Relaxed crystal structures

In3RhO6 (Ia-3), relaxed in r2SCAN:
{"group": "Ia-3", "cell": {"a": 9.998}, "sites": [["Rh", "8b", 0.25, 0.25, 0.25], ["In", "24d", 0.4663, 0, 0.25], ["O", "48e", 0.3852, 0.1582, 0.3782]]}

Ca4In7RhO16 (Pm), relaxed in r2SCAN:
{"group": "Pm", "cell": {"a": 9.584, "b": 3.206, "c": 11.253, "beta": 89.61}, "sites": [["Ca", "1a", 0.756, 0, 0.654], ["Ca", "1b", 0.7414, 0.5, 0.1562], ["Ca", "1b", 0.2475, 0.5, 0.3436], ["Ca", "1a", 0.2634, 0, 0.8623], ["Rh", "1a", 0.4158, 0, 0.109], ["In", "1b", 0.0827, 0.5, 0.6069], ["In", "1b", 0.5804, 0.5, 0.9031], ["In", "1a", 0.9166, 0, 0.3951], ["In", "1a", 0.4271, 0, 0.6187], ["In", "1b", 0.0727, 0.5, 0.1133], ["In", "1b", 0.5669, 0.5, 0.3893], ["In", "1a", 0.9306, 0, 0.8879], ["O", "1a", 0.2106, 0, 0.1777], ["O", "1b", 0.2894, 0.5, 0.684], ["O", "1b", 0.7881, 0.5, 0.8288], ["O", "1a", 0.7039, 0, 0.3237], ["O", "1a", 0.1265, 0, 0.4744], ["O", "1b", 0.375, 0.5, 0.993], ["O", "1b", 0.8707, 0.5, 0.5258], ["O", "1a", 0.6161, 0, 0.0388], ["O", "1a", 0.5125, 0, 0.7943], ["O", "1b", 0.9743, 0.5, 0.2824], ["O", "1b", 0.4635, 0.5, 0.2165], ["O", "1a", 0.0111, 0, 0.714], ["O", "1a", 0.4133, 0, 0.4283], ["O", "1b", 0.0899, 0.5, 0.9243], ["O", "1b", 0.5845, 0.5, 0.5808], ["O", "1a", 0.9113, 0, 0.0754]]}

K2TlIn3O6 (C2/m), relaxed in r2SCAN:
{"group": "C2/m", "cell": {"a": 5.764, "b": 9.983, "c": 6.487, "beta": 107.23}, "sites": [["K", "4g", 0, 0.1667, 0], ["Tl", "2b", 0, 0.5, 0], ["In", "2c", 0, 0, 0.5], ["In", "4h", 0, 0.6664, 0.5], ["O", "4i", 0.2713, 0, 0.3196], ["O", "8j", 0.2738, 0.3324, 0.3187]]}
